Relaxed structures from a DFT study of interstitial C next to interstitial N in Si (Fd-3m)

They can include metastable forms, forms that only their symmetry keeps from distorting, and reference structures, such as a clean host or a free molecule. Many lattices were held, and may come from another functional. Learned potentials proposed many of the starting structures, and made any amorphous part.

A supercell with the defect (1 C, 1 N and 216 Si atoms, net moment 1 μB), relaxed in HSE06:
218
Lattice="16.3327 0 0 0 0 16.3327 0 -16.3327 0" pbc="T T T"
Si 0.677 -15.644 0.675
Si 6.14 -15.646 0.686
Si 11.545 -15.642 0.675
Si 3.409 -12.915 0.686
Si 8.851 -12.926 0.692
Si 14.279 -12.913 0.673
Si 0.68 -10.201 0.675
Si 6.129 -10.205 0.692
Si 11.569 -10.207 0.678
Si 3.413 -7.51 0.675
Si 8.848 -7.487 0.679
Si 14.287 -7.497 0.672
Si 0.678 -4.778 0.667
Si 6.142 -4.776 0.673
Si 11.558 -4.768 0.672
Si 3.411 -2.045 0.676
Si 8.854 -2.042 0.675
Si 14.277 -2.044 0.667
Si 4.772 -14.284 2.035
Si 15.641 -14.276 2.02
Si 2.042 -11.552 2.034
Si 12.92 -11.569 2.048
Si 10.204 -8.852 2.04
Si 15.642 -8.868 2.028
Si 2.039 -6.16 2.006
Si 7.486 -6.135 2.048
Si 12.917 -6.138 2.023
Si 4.778 -3.414 2.02
Si 10.187 -3.413 2.028
Si 15.636 -3.419 2.013
Si 2.039 -0.684 2.022
Si 7.503 -0.681 2.034
Si 12.895 -0.684 2.006
Si 10.197 -14.292 2.059
Si 7.483 -11.572 2.051
Si 4.763 -8.858 2.059
Si 14.241 -15.637 3.335
Si 3.418 -4.813 3.335
Si 3.404 -15.652 3.373
Si 8.835 -15.654 3.422
Si 0.672 -12.909 3.374
Si 6.121 -12.934 3.414
Si 11.561 -12.93 3.414
Si 3.402 -10.22 3.422
Si 8.844 -10.211 3.406
Si 14.284 -10.214 3.407
Si 0.683 -7.526 3.366
Si 6.125 -7.493 3.414
Si 11.563 -7.492 3.399
Si 8.841 -4.771 3.408
Si 14.275 -4.78 3.374
Si 0.666 -2.056 3.357
Si 6.146 -2.051 3.374
Si 11.529 -2.04 3.366
Si 2.039 -14.271 4.706
Si 15.63 -6.191 4.693
Si 2.036 -3.479 4.65
Si 12.864 -3.426 4.692
Si 4.784 -0.684 4.706
Si 15.576 -0.686 4.65
Si 7.459 -14.303 4.786
Si 12.931 -14.293 4.763
Si 4.752 -11.596 4.786
Si 10.193 -11.576 4.772
Si 15.652 -11.572 4.766
Si 7.479 -8.862 4.772
Si 12.917 -8.855 4.765
Si 2.04 -8.848 4.77
Si 4.761 -6.124 4.763
Si 10.2 -6.138 4.765
Si 7.482 -3.403 4.767
Si 10.207 -0.682 4.77
Si 0.59 -15.615 5.95
Si 0.678 -4.851 6.002
Si 3.437 -2.131 5.951
Si 14.203 -2.044 6
Si 6.087 -15.674 6.142
Si 11.578 -15.656 6.131
Si 3.381 -12.967 6.142
Si 8.831 -12.94 6.134
Si 14.302 -12.943 6.133
Si 0.681 -10.211 6.128
Si 6.115 -10.223 6.134
Si 11.56 -10.217 6.127
Si 3.399 -7.477 6.131
Si 8.837 -7.494 6.127
Si 14.284 -7.495 6.117
Si 6.111 -4.752 6.133
Si 11.56 -4.771 6.117
Si 8.844 -2.042 6.129
Si 1.717 -1.003 7.02
Si 15.619 -3.434 7.228
Si 4.658 -14.397 7.533
Si 10.209 -14.293 7.487
Si 15.679 -14.315 7.481
Si 2.041 -11.575 7.49
Si 7.453 -11.602 7.501
Si 12.933 -11.573 7.483
Si 10.204 -8.85 7.487
Si 4.762 -8.845 7.487
Si 15.651 -8.846 7.484
Si 2.025 -6.107 7.477
Si 7.481 -6.121 7.484
Si 12.957 -6.098 7.48
Si 4.739 -3.375 7.481
Si 10.209 -3.404 7.484
Si 7.48 -0.682 7.49
Si 12.947 -0.697 7.477
C 0.51 -2.211 7.709
N 2.207 -0.516 8.615
Si 8.846 -15.652 8.848
Si 14.324 -15.674 8.848
Si 11.575 -12.933 8.847
Si 3.404 -10.209 8.848
Si 8.834 -10.221 8.844
Si 14.292 -10.208 8.845
Si 0.682 -7.479 8.841
Si 6.122 -7.48 8.847
Si 11.582 -7.474 8.833
Si 8.846 -4.763 8.845
Si 3.381 -4.731 8.848
Si 14.352 -4.702 8.806
Si 11.576 -2.041 8.841
Si 6.07 -12.986 8.852
Si 0.696 -12.942 8.857
Si 6.113 -2.026 8.857
Si 3.373 -15.682 9.116
Si 1.068 -1.656 9.34
Si 7.492 -14.286 10.214
Si 12.948 -14.301 10.196
Si 4.769 -11.562 10.214
Si 10.216 -11.562 10.204
Si 15.655 -11.574 10.202
Si 2.043 -8.842 10.203
Si 7.493 -8.839 10.204
Si 12.938 -8.833 10.199
Si 4.755 -6.108 10.196
Si 10.222 -6.117 10.199
Si 15.672 -6.091 10.191
Si 7.481 -3.4 10.202
Si 12.963 -3.383 10.191
Si 10.213 -0.68 10.203
Si 2.049 -14.199 10.327
Si 4.855 -0.672 10.328
Si 2.153 -3.419 10.382
Si 15.637 -0.571 10.381
Si 14.303 -7.461 11.549
Si 11.593 -4.752 11.549
Si 11.576 -15.65 11.562
Si 6.191 -15.628 11.64
Si 3.428 -12.864 11.641
Si 8.854 -12.917 11.564
Si 14.293 -12.927 11.57
Si 0.682 -10.204 11.563
Si 6.137 -10.201 11.564
Si 11.574 -10.194 11.561
Si 3.404 -7.478 11.562
Si 8.861 -7.481 11.56
Si 0.684 -4.767 11.612
Si 6.127 -4.762 11.57
Si 8.851 -2.04 11.563
Si 14.288 -2.038 11.611
Si 0.688 -15.555 11.695
Si 3.501 -2.034 11.696
Si 10.215 -14.285 12.922
Si 7.493 -11.562 12.93
Si 12.929 -11.561 12.919
Si 4.77 -8.839 12.921
Si 10.211 -8.844 12.926
Si 15.654 -8.835 12.912
Si 2.05 -6.135 12.946
Si 7.494 -6.126 12.919
Si 12.935 -6.12 12.919
Si 10.219 -3.402 12.912
Si 12.92 -0.672 12.946
Si 4.782 -14.273 12.961
Si 15.634 -14.23 13.007
Si 2.04 -11.527 12.966
Si 4.825 -3.421 13.007
Si 15.656 -3.399 12.957
Si 2.06 -0.662 12.975
Si 7.528 -0.683 12.966
Si 3.421 -15.634 14.321
Si 8.872 -15.642 14.303
Si 14.277 -15.641 14.312
Si 0.685 -12.888 14.332
Si 6.141 -12.915 14.31
Si 11.568 -12.92 14.283
Si 3.413 -10.184 14.303
Si 8.852 -10.204 14.292
Si 14.292 -10.197 14.275
Si 0.683 -7.494 14.291
Si 6.134 -7.486 14.284
Si 11.572 -7.483 14.282
Si 3.414 -4.778 14.312
Si 8.858 -4.764 14.275
Si 14.287 -4.769 14.295
Si 0.687 -2.036 14.309
Si 6.168 -2.038 14.332
Si 11.561 -2.04 14.291
Si 12.927 -8.849 15.641
Si 10.206 -6.128 15.641
Si 15.649 -6.136 15.645
Si 12.919 -3.407 15.645
Si 2.046 -14.274 15.666
Si 7.5 -14.286 15.659
Si 12.913 -14.28 15.659
Si 4.77 -11.555 15.659
Si 10.208 -11.568 15.653
Si 15.642 -11.541 15.661
Si 2.043 -8.845 15.653
Si 7.487 -8.847 15.653
Si 4.775 -6.143 15.659
Si 2.047 -3.409 15.656
Si 7.514 -3.413 15.661
Si 4.781 -0.677 15.666
Si 10.21 -0.68 15.653
Si 15.646 -0.675 15.656
